Relaxed surfaces of LaTa4O12 (Im-3m)

Miller indices refer to the conventional cell with roughly a = 7.9 Å. A slab's termination, or an adsorbate's site, needn't be the most stable one. Unless it was free, the lattice is the bulk crystal's, which may come from another functional.

A (100) slab (2 La, 24 O and 8 Ta atoms, net moment 2 μB), relaxed in RPBE with the first 17 atoms held:
34
Lattice="7.9772 0 0 0 7.9772 0 0 0 21.6955" pbc="T T F"
O 2.067 2.067 9.887
O 5.91 2.067 9.887
La 3.989 3.989 9.887
O 2.067 5.91 9.887
O 5.91 5.91 9.887
O 3.989 2.067 11.809
O 2.067 3.989 11.809
O 5.91 3.989 11.809
O 3.989 5.91 11.809
Ta 1.994 1.994 11.881
Ta 5.983 1.994 11.881
Ta 1.994 5.983 11.881
Ta 5.983 5.983 11.881
O 1.922 0 11.954
O 6.056 0 11.954
O 0 1.922 11.954
O 0 6.056 11.954
O 2.004 0 7.696
O 5.974 0 7.696
O 0 2.004 7.696
O 0 5.974 7.696
O 3.989 2.058 7.813
O 2.058 3.989 7.813
O 5.919 3.989 7.813
O 3.989 5.919 7.813
Ta 1.958 1.958 8.051
Ta 6.02 1.958 8.051
Ta 1.958 6.02 8.051
Ta 6.02 6.02 8.051
La 0 0 13.755
O 1.781 1.781 13.757
O 6.196 1.781 13.757
O 1.781 6.196 13.757
O 6.196 6.196 13.757

A (100) slab (2 La, 24 O and 8 Ta atoms, net moment 1.8 μB), relaxed in RPBE with the first 17 atoms held:
34
Lattice="7.9772 0 0 0 7.9772 0 0 0 21.6955" pbc="T T F"
La 0 0 6.69
O 1.781 1.781 6.689
O 6.196 1.781 6.689
O 1.781 6.196 6.689
O 6.196 6.196 6.689
O 1.922 0 8.492
O 6.056 0 8.492
O 0 1.922 8.492
O 0 6.056 8.492
Ta 1.994 1.994 8.564
Ta 5.983 1.994 8.564
O 3.989 2.067 8.637
O 2.067 3.989 8.637
O 5.91 3.989 8.637
O 3.989 5.91 8.637
Ta 1.994 5.983 8.564
Ta 5.983 5.983 8.564
La 3.989 3.989 10.507
O 2.067 2.067 10.731
O 5.91 2.067 10.731
O 2.067 5.91 10.731
O 5.91 5.91 10.731
Ta 1.967 1.967 12.562
Ta 6.01 1.967 12.562
Ta 1.967 6.01 12.562
Ta 6.01 6.01 12.562
O 3.989 2.053 12.817
O 2.053 3.989 12.817
O 5.924 3.989 12.817
O 3.989 5.924 12.817
O 2.005 0 12.913
O 5.972 0 12.913
O 0 2.005 12.913
O 0 5.972 12.913

A (100) slab with N added as an adsorbate (2 La, 1 N, 24 O and 8 Ta atoms, net moment 1 μB), relaxed in RPBE with the first 17 atoms held:
35
Lattice="7.9772 0 0 0 7.9772 0 0 0 21.6955" pbc="T T F"
O 2.004 0 6.446
O 5.974 0 6.446
O 0 2.004 6.446
O 0 5.974 6.446
O 3.989 2.058 6.563
O 2.058 3.989 6.563
O 5.919 3.989 6.563
O 3.989 5.919 6.563
Ta 1.958 1.958 6.801
Ta 6.02 1.958 6.801
Ta 1.958 6.02 6.801
Ta 6.02 6.02 6.801
O 2.067 2.067 8.637
O 5.91 2.067 8.637
La 3.989 3.989 8.637
O 2.067 5.91 8.637
O 5.91 5.91 8.637
O 2.123 0.016 10.364
O 7.961 5.854 10.364
O 3.959 2.098 10.59
O 5.879 4.018 10.59
O 0.021 1.937 10.725
O 6.04 7.956 10.725
Ta 5.908 2.069 10.834
Ta 1.754 6.223 10.841
Ta 1.953 1.847 10.895
Ta 6.13 6.024 10.895
O 2.312 4.107 11.043
O 3.87 5.665 11.043
N 3.476 4.501 11.762
O 1.402 6.576 12.582
O 1.799 1.503 12.682
O 6.067 1.91 12.677
O 6.474 6.178 12.682
La 7.674 0.303 12.969

A (100) slab with N added as an adsorbate (2 La, 1 N, 24 O and 8 Ta atoms, net moment 1.1 μB), relaxed in RPBE with the first 17 atoms held:
35
Lattice="7.9772 0 0 0 7.9772 0 0 0 21.6955" pbc="T T F"
O 2.004 0 6.446
O 5.974 0 6.446
O 0 2.004 6.446
O 0 5.974 6.446
O 3.989 2.058 6.563
O 2.058 3.989 6.563
O 5.919 3.989 6.563
O 3.989 5.919 6.563
Ta 1.958 1.958 6.801
Ta 6.02 1.958 6.801
Ta 1.958 6.02 6.801
Ta 6.02 6.02 6.801
O 2.067 2.067 8.637
O 5.91 2.067 8.637
La 3.989 3.989 8.637
O 2.067 5.91 8.637
O 5.91 5.91 8.637
O 4.019 2.077 10.614
O 2.077 4.019 10.614
Ta 6.032 6.032 10.603
O 7.97 1.874 10.687
O 5.925 4.024 10.687
O 4.024 5.925 10.687
O 1.874 7.97 10.687
Ta 2.079 2.079 10.829
O 7.905 6.013 10.933
O 6.013 7.905 10.933
Ta 6.039 2.068 10.976
Ta 2.068 6.039 10.976
La 0.24 0.24 12.58
O 1.847 1.847 12.658
O 6.26 1.855 12.766
O 1.855 6.26 12.766
N 5.68 5.68 13.091
O 6.18 6.18 14.015

A (100) slab (2 La, 24 O and 8 Ta atoms, net moment 1.4 μB), relaxed in RPBE with the first 17 atoms held:
34
Lattice="7.9772 0 0 0 7.9772 0 0 0 21.6955" pbc="T T F"
O 2.004 0 6.446
O 5.974 0 6.446
O 0 2.004 6.446
O 0 5.974 6.446
O 3.989 2.058 6.563
O 2.058 3.989 6.563
O 5.919 3.989 6.563
O 3.989 5.919 6.563
Ta 1.958 1.958 6.801
Ta 6.02 1.958 6.801
Ta 1.958 6.02 6.801
Ta 6.02 6.02 6.801
O 2.067 2.067 8.637
O 5.91 2.067 8.637
La 3.989 3.989 8.637
O 2.067 5.91 8.637
O 5.91 5.91 8.637
O 0.005 1.908 10.679
O 3.992 2.068 10.651
O 2.072 3.985 10.657
O 5.91 3.985 10.651
O 3.992 5.905 10.657
O 0.004 6.061 10.686
O 1.917 7.973 10.686
O 6.069 7.973 10.679
Ta 2.01 2.002 10.92
Ta 5.978 1.999 10.916
Ta 2.01 5.967 10.924
Ta 5.975 5.967 10.92
La 0.003 7.974 12.643
O 1.763 1.752 12.715
O 6.226 1.751 12.711
O 1.763 6.214 12.718
O 6.225 6.214 12.715

A (100) slab with O added as an adsorbate (2 La, 25 O and 8 Ta atoms), relaxed in RPBE with the first 17 atoms held:
35
Lattice="7.9772 0 0 0 7.9772 0 0 0 21.6955" pbc="T T F"
O 2.004 0 6.446
O 5.974 0 6.446
O 0 2.004 6.446
O 0 5.974 6.446
O 3.989 2.058 6.563
O 2.058 3.989 6.563
O 5.919 3.989 6.563
O 3.989 5.919 6.563
Ta 1.958 1.958 6.801
Ta 6.02 1.958 6.801
Ta 1.958 6.02 6.801
Ta 6.02 6.02 6.801
O 2.067 2.067 8.637
O 5.91 2.067 8.637
La 3.989 3.989 8.637
O 2.067 5.91 8.637
O 5.91 5.91 8.637
O 0 3.959 9.609
O 0 2.777 10.465
O 0 5.166 10.465
O 1.512 0.011 10.64
O 6.465 0.011 10.64
O 2.481 3.99 10.642
O 5.497 3.99 10.642
O 3.989 1.695 10.825
Ta 2.055 1.933 10.843
Ta 5.922 1.933 10.843
Ta 2.068 5.933 10.834
Ta 5.91 5.933 10.834
O 3.989 6.269 10.797
O 1.561 1.83 12.59
O 6.416 1.83 12.59
O 1.571 6.134 12.572
O 6.406 6.134 12.572
La 0 7.962 12.746

A (100) slab with O added as an adsorbate (2 La, 25 O and 8 Ta atoms, net moment 2 μB), relaxed in RPBE with the first 17 atoms held:
35
Lattice="7.9772 0 0 0 7.9772 0 0 0 21.6955" pbc="T T F"
O 2.004 0 6.446
O 5.974 0 6.446
O 0 2.004 6.446
O 0 5.974 6.446
O 3.989 2.058 6.563
O 2.058 3.989 6.563
O 5.919 3.989 6.563
O 3.989 5.919 6.563
Ta 1.958 1.958 6.801
Ta 6.02 1.958 6.801
Ta 1.958 6.02 6.801
Ta 6.02 6.02 6.801
O 2.067 2.067 8.637
O 5.91 2.067 8.637
La 3.989 3.989 8.637
O 2.067 5.91 8.637
O 5.91 5.91 8.637
O 4.023 2.086 10.623
O 2.086 4.023 10.623
Ta 6.044 6.044 10.564
O 7.963 1.876 10.695
O 1.876 7.963 10.695
Ta 2.072 2.072 10.841
O 5.932 4.054 10.754
O 4.054 5.932 10.754
Ta 6.037 2.087 11.01
Ta 2.087 6.037 11.01
O 7.898 6.019 10.995
O 6.019 7.898 10.995
La 0.217 0.217 12.589
O 1.837 1.837 12.662
O 6.264 1.878 12.791
O 1.878 6.264 12.791
O 5.553 5.553 14.836
O 6.418 6.418 14.873

A (100) slab with CO added as an adsorbate (1 C, 2 La, 25 O and 8 Ta atoms), relaxed in RPBE with the first 17 atoms held:
36
Lattice="7.9772 0 0 0 7.9772 0 0 0 21.6955" pbc="T T F"
O 2.004 0 6.446
O 5.974 0 6.446
O 0 2.004 6.446
O 0 5.974 6.446
O 3.989 2.058 6.563
O 2.058 3.989 6.563
O 5.919 3.989 6.563
O 3.989 5.919 6.563
Ta 1.958 1.958 6.801
Ta 6.02 1.958 6.801
Ta 1.958 6.02 6.801
Ta 6.02 6.02 6.801
O 2.067 2.067 8.637
O 5.91 2.067 8.637
La 3.989 3.989 8.637
O 2.067 5.91 8.637
O 5.91 5.91 8.637
O 4.018 1.936 10.598
O 5.715 4.055 10.56
O 0.063 5.727 10.635
Ta 6.251 6.03 10.636
O 6.28 7.943 10.596
O 0.047 2.095 10.722
O 2.375 4.109 10.674
O 1.796 0.002 10.812
Ta 6.012 2.056 10.833
Ta 2.077 2.167 10.862
Ta 1.981 6.108 11.14
O 4.084 6.226 11.56
O 6.174 1.764 12.641
O 1.88 1.964 12.689
O 6.013 6.171 12.678
La 0.161 0.466 12.775
O 1.398 6.245 12.826
C 4.687 6.379 12.822
O 4.116 6.664 13.843

A (100) slab with CO added as an adsorbate (1 C, 2 La, 25 O and 8 Ta atoms), relaxed in RPBE with the first 17 atoms held:
36
Lattice="7.9772 0 0 0 7.9772 0 0 0 21.6955" pbc="T T F"
O 2.004 0 6.446
O 5.974 0 6.446
O 0 2.004 6.446
O 0 5.974 6.446
O 3.989 2.058 6.563
O 2.058 3.989 6.563
O 5.919 3.989 6.563
O 3.989 5.919 6.563
Ta 1.958 1.958 6.801
Ta 6.02 1.958 6.801
Ta 1.958 6.02 6.801
Ta 6.02 6.02 6.801
O 2.067 2.067 8.637
O 5.91 2.067 8.637
La 3.989 3.989 8.637
O 2.067 5.91 8.637
O 5.91 5.91 8.637
O 4.021 2.086 10.621
O 2.086 4.021 10.621
Ta 6.042 6.042 10.571
O 7.967 1.879 10.684
O 5.929 4.046 10.731
O 4.046 5.929 10.731
O 1.879 7.967 10.684
Ta 2.069 2.069 10.838
O 7.909 6.023 10.942
O 6.023 7.909 10.942
Ta 6.035 2.08 10.983
Ta 2.08 6.035 10.983
La 0.206 0.206 12.563
O 1.829 1.829 12.659
O 6.258 1.871 12.772
O 1.871 6.258 12.772
O 5.918 5.918 13.505
C 5.252 5.252 14.219
O 4.606 4.606 14.942

A (100) slab with H added as an adsorbate (1 H, 2 La, 24 O and 8 Ta atoms, net moment 0.3 μB), relaxed in RPBE with the first 17 atoms held:
35
Lattice="7.9772 0 0 0 7.9772 0 0 0 21.6955" pbc="T T F"
O 2.004 0 6.446
O 5.974 0 6.446
O 0 2.004 6.446
O 0 5.974 6.446
O 3.989 2.058 6.563
O 2.058 3.989 6.563
O 5.919 3.989 6.563
O 3.989 5.919 6.563
Ta 1.958 1.958 6.801
Ta 6.02 1.958 6.801
Ta 1.958 6.02 6.801
Ta 6.02 6.02 6.801
O 2.067 2.067 8.637
O 5.91 2.067 8.637
La 3.989 3.989 8.637
O 2.067 5.91 8.637
O 5.91 5.91 8.637
O 3.968 2.086 10.64
O 5.912 3.991 10.627
O 3.975 5.891 10.618
O 0.014 6.047 10.631
O 6.07 0.002 10.688
O 7.97 1.87 10.683
O 2.038 4.014 10.682
Ta 1.967 6.037 10.765
O 1.949 7.954 10.775
Ta 5.937 2.022 10.893
Ta 1.967 2.053 10.949
Ta 5.974 5.985 10.908
La 7.858 0.107 12.602
O 1.727 1.822 12.736
O 6.182 1.792 12.701
O 6.256 6.209 12.699
O 1.788 6.131 12.771
H 1.705 5.283 13.238

A (310) slab (5 La, 60 O and 20 Ta atoms, net moment 4.8 μB), relaxed in r2SCAN with the first 30 atoms held:
85
Lattice="7.8809 0 0 -3.9405 12.4609 0 0 0 28.1009" pbc="T T F"
O 3.94 11.167 12.012
La 0 4.984 12.109
Ta -1.97 11.215 12.109
Ta 1.97 11.215 12.109
O 0 11.263 12.205
O -1.894 6.781 12.708
O 1.894 6.781 12.708
O 2.047 0.599 12.804
O 5.834 0.599 12.804
O 0 2.589 13.307
O 3.94 2.396 13.403
Ta 1.97 2.492 13.355
Ta 5.911 2.492 13.355
O 1.894 4.385 13.906
O 5.987 4.385 13.906
O -1.894 10.664 14.002
O 1.894 10.664 14.002
O 0 6.182 14.505
La 3.94 0 14.601
Ta -1.97 6.23 14.601
Ta 1.97 6.23 14.601
O 3.94 6.279 14.698
O 2.047 1.797 15.2
O 5.834 1.797 15.2
O -2.047 8.075 15.297
O 2.047 8.075 15.297
Ta -1.97 9.969 15.847
Ta 1.97 9.969 15.847
O 0 10.065 15.799
O 3.94 9.872 15.895
O -2.681 11.586 7.617
O 2.693 11.58 7.627
O 3.945 0.121 8.006
O 1.721 2.141 8.545
O 6.164 2.141 8.546
Ta 2.167 0.307 8.576
Ta 5.722 0.306 8.578
O -2.428 8.226 9.115
O 2.467 8.213 9.128
La 3.954 9.99 9.181
O 3.942 3.7 9.335
Ta 2.01 3.756 9.716
Ta 5.872 3.756 9.716
O 0 3.896 9.693
O 1.96 5.578 10.18
O 5.922 5.58 10.174
O -2.025 11.984 10.225
O 2.022 11.991 10.231
O 0.003 7.325 10.76
Ta -1.934 7.572 10.786
Ta 1.94 7.57 10.804
O 3.943 7.462 11.027
O 1.969 3.111 11.423
O 5.913 3.116 11.425
O -1.933 9.412 11.397
O 1.928 9.412 11.398
O 2.05 5.772 16.544
O -1.928 11.814 16.458
O 1.939 11.821 16.469
O 5.821 5.792 16.598
La 3.957 7.428 16.916
O 3.945 1.132 17.05
Ta 1.991 1.158 17.144
Ta 5.892 1.163 17.147
O 0.001 1.471 17.059
O 2.065 3.13 17.701
O 5.843 3.177 17.758
O -2.07 9.257 17.817
O 2.006 9.294 17.758
Ta 2.028 4.877 18.258
O 0.021 4.879 18.395
Ta 5.904 4.97 18.381
O 3.929 5.275 18.446
O 1.639 0.829 18.946
O 6.245 0.841 18.945
O 1.891 6.888 19.014
O -1.916 6.815 19.345
Ta 1.953 8.607 19.435
La 0.024 2.41 19.488
Ta -1.83 8.643 19.574
O 3.821 8.732 19.771
O 0.061 8.933 19.949
O 5.958 3.887 20.02
O 1.494 4.335 20.122
O -2.295 9.502 21.227

A (100) slab (3 La, 36 O and 12 Ta atoms, net moment 3 μB), relaxed in r2SCAN with the first 17 atoms held:
51
Lattice="7.8809 0 0 0 7.8809 0 0 0 25.5675" pbc="T T F"
O 2.047 2.047 11.76
O 5.834 2.047 11.76
La 3.94 3.94 11.76
O 2.047 5.834 11.76
O 5.834 5.834 11.76
Ta 1.97 1.97 13.731
O 3.94 2.047 13.654
Ta 5.911 1.97 13.731
O 2.047 3.94 13.654
O 5.834 3.94 13.654
O 3.94 5.834 13.654
Ta 1.97 5.911 13.731
Ta 5.911 5.911 13.731
O 1.894 0 13.807
O 5.987 0 13.807
O 0 1.894 13.807
O 0 5.987 13.807
La 0 0 7.873
O 1.692 1.692 7.887
O 6.189 1.692 7.887
O 1.692 6.189 7.887
O 6.189 6.189 7.887
Ta 2 2 9.711
Ta 5.881 2 9.711
Ta 2 5.881 9.711
Ta 5.881 5.881 9.711
O 1.922 0 9.823
O 5.959 0 9.823
O 0 1.922 9.823
O 3.94 2.054 9.816
O 2.054 3.94 9.816
O 5.827 3.94 9.816
O 3.94 5.827 9.816
O 0 5.959 9.823
La 0 0 15.648
O 1.895 1.895 15.811
O 5.986 1.895 15.811
O 1.895 5.986 15.811
O 5.986 5.986 15.811
Ta 2 2 17.626
Ta 5.881 2 17.626
Ta 2 5.881 17.626
Ta 5.881 5.881 17.626
O 1.907 0 17.859
O 5.974 0 17.859
O 0 1.907 17.859
O 0 5.974 17.859
O 3.94 1.958 17.977
O 1.958 3.94 17.977
O 5.923 3.94 17.977
O 3.94 5.923 17.977

A (211) slab (4 La, 48 O and 16 Ta atoms, net moment 1.6 μB), relaxed in r2SCAN with the first 26 atoms held:
68
Lattice="6.8251 0 0 0 11.1453 0 0 0 29.1582" pbc="T T F"
Ta 3.413 0 12.584
O 0 2.894 12.584
La 0 5.573 12.584
Ta 3.413 5.573 12.584
O 0 8.251 12.584
O 2.187 4.233 13.357
O 2.187 6.912 13.357
O 2.275 1.339 13.482
O 2.275 9.806 13.482
O 4.638 5.573 14.13
Ta 1.138 2.786 14.192
Ta 1.138 8.359 14.192
O 4.462 0 14.255
O 0 4.233 14.903
O 0 6.912 14.903
O 0.088 1.339 15.028
O 0.088 9.806 15.028
La 2.275 0 15.801
Ta 5.688 0 15.801
O 2.275 2.678 15.801
Ta 5.688 5.573 15.801
O 2.275 8.467 15.801
O 4.462 1.339 16.574
O 4.462 9.806 16.574
O 4.55 4.233 16.699
O 4.55 6.912 16.699
O 2.429 0.679 8.016
O 2.429 10.467 8.016
O 6.633 0 8.101
La 4.634 0 9.189
O 4.699 2.413 9.385
O 4.699 8.732 9.385
Ta 1.089 5.573 9.452
Ta 0.996 0 9.555
O 0.065 4.221 9.94
O 0.065 6.924 9.94
O 0.162 1.434 10.359
O 0.162 9.712 10.359
O 2.622 0 10.735
O 2.254 5.573 10.816
Ta 5.546 2.691 11.005
Ta 5.546 8.455 11.005
O 4.651 4.29 11.694
O 4.651 6.855 11.694
O 4.622 1.34 11.843
O 4.622 9.806 11.843
Ta 3.399 2.803 17.367
Ta 3.399 8.342 17.367
O 6.824 0 17.464
O 6.687 5.573 17.487
O 2.334 1.31 18.164
O 2.269 4.177 18.16
O 2.269 6.968 18.16
O 2.334 9.835 18.164
Ta 1.123 0 18.911
La 4.589 5.573 18.965
O 4.516 2.891 19.072
Ta 1.297 5.573 19.115
O 4.516 8.254 19.072
O 6.739 4.329 19.957
O 6.739 6.816 19.957
O 0.394 1.312 20.117
O 0.394 9.833 20.117
Ta 5.935 2.679 20.332
O 2.654 5.573 20.33
Ta 5.935 8.466 20.332
O 5.267 2.722 21.934
O 5.267 8.423 21.934
